Relaxed structures: Fm-3m Rb2TeCl6(111) on Fm-3m Cs2PtCl6(111)

1 cell of Rb2TeCl6(111) on 1 of Cs2PtCl6(111), with [01-1] along [10-1]; the film is strained by +0.1% and +0.1% in the plane and −0.1% along its normal. The learned potential PET-MAD placed the film on the substrate, for up to three pairs of terminations. DFT then relaxed up to 6 Å on each side of the interface, with the rest of the substrate held and the rest of the film rigid, and the same atoms of each slab alone.

The interface (48 Cl, 8 Cs, 4 Pt, 8 Rb and 4 Te atoms), relaxed in r2SCAN+rVV10:
72
Lattice="7.1792 0 0 -3.5896 6.2174 0 0 0 57.6" pbc="T T F"
Cs 0.005 4.144 6.813
Cl 1.66 0.959 6.872
Cl 5.527 0.957 6.876
Cl 3.59 4.309 6.873
Pt 0.004 0.002 8.222
Cl 0.001 1.907 9.582
Cl -1.935 5.267 9.583
Cl 1.942 5.265 9.58
Cs 3.595 2.077 9.726
Cs 0 0 12.66
Cl 3.59 0.163 12.775
Cl 1.936 3.027 12.775
Cl 5.243 3.027 12.775
Pt 3.59 2.072 14.126
Cl 1.936 1.118 15.476
Cl 5.243 1.118 15.476
Cl 3.59 3.982 15.476
Cs 0 4.145 15.591
Cs 3.59 2.072 18.522
Cl 0 2.235 18.637
Cl -1.654 5.1 18.637
Cl 1.654 5.1 18.637
Pt 0 4.145 19.987
Cl -1.654 3.19 21.338
Cl 1.654 3.19 21.338
Cl 0 6.054 21.338
Cs 0 0 21.453
Cs -0.022 4.122 24.399
Cl 1.629 0.928 24.513
Cl 5.503 0.931 24.506
Cl 3.565 4.283 24.503
Pt 3.562 6.189 25.861
Cl -0.029 1.863 27.23
Cl -1.98 5.236 27.227
Cl 1.919 5.24 27.222
Cs 3.559 2.041 27.29
Cl 1.733 3.092 30.243
Cl -0.074 6.135 30.233
Rb 3.542 6.165 30.184
Cl 5.371 3.048 30.253
Te 3.535 2.01 31.691
Cl 5.305 0.941 33.163
Cl 1.723 0.997 33.156
Rb -0.058 4.08 33.162
Cl 3.563 4.07 33.175
Cl -0.129 1.988 36.088
Rb 3.524 2.004 36.085
Cl 1.771 5.064 36.088
Cl -1.839 5.181 36.097
Te -0.064 4.075 37.548
Cl 1.711 2.978 39.007
Cl 5.276 3.086 39
Rb 3.523 6.148 39.011
Cl -0.004 6.159 39.009
Cl 1.771 0.919 41.938
Cl 5.34 1.036 41.947
Rb -0.066 4.076 41.935
Cl 3.46 4.061 41.938
Te 3.526 6.147 43.397
Cl 1.687 5.158 44.85
Cl -0.004 2.014 44.859
Rb 3.523 2.003 44.861
Cl -1.879 5.05 44.857
Cl 5.338 2.975 47.801
Cl 1.782 3.097 47.803
Rb 3.524 6.149 47.759
Cl -0.136 6.167 47.798
Te 3.526 2.01 49.33
Rb -0.066 4.079 50.472
Cl 5.308 0.885 50.747
Cl 1.657 1.025 50.738
Cl 3.604 4.118 50.74

The strained slab of Fm-3m Rb2TeCl6(111) alone (24 Cl, 8 Rb and 4 Te atoms), relaxed in r2SCAN+rVV10:
36
Lattice="7.1792 0 0 -3.5896 6.2174 0 0 0 33.6" pbc="T T F"
Cl 5.386 2.964 6.539
Cl 1.728 3.126 6.544
Cl -0.178 6.095 6.525
Rb 3.509 6.136 6.812
Te 3.512 1.983 7.942
Cl 5.249 0.884 9.472
Cl 1.689 1.028 9.471
Cl 3.592 4.036 9.472
Rb -0.079 4.064 9.518
Cl -0.15 1.969 12.415
Rb 3.503 1.984 12.413
Cl 1.75 5.045 12.416
Cl -1.86 5.161 12.425
Te -0.085 4.056 13.875
Cl 1.69 2.958 15.335
Cl 5.255 3.066 15.328
Cl -0.025 6.14 15.337
Rb 3.502 6.129 15.339
Cl 1.75 0.9 18.266
Cl 5.319 1.016 18.275
Cl 3.439 4.042 18.265
Rb -0.087 4.057 18.263
Te 3.505 6.128 19.725
Cl -0.025 1.995 21.187
Rb 3.502 1.984 21.189
Cl -1.9 5.031 21.185
Cl 1.666 5.139 21.178
Cl 5.317 2.955 24.129
Cl 1.761 3.078 24.131
Cl -0.157 6.148 24.126
Rb 3.503 6.129 24.087
Te 3.505 1.99 25.658
Rb -0.087 4.059 26.799
Cl 5.287 0.865 27.075
Cl 1.636 1.006 27.065
Cl 3.583 4.098 27.068
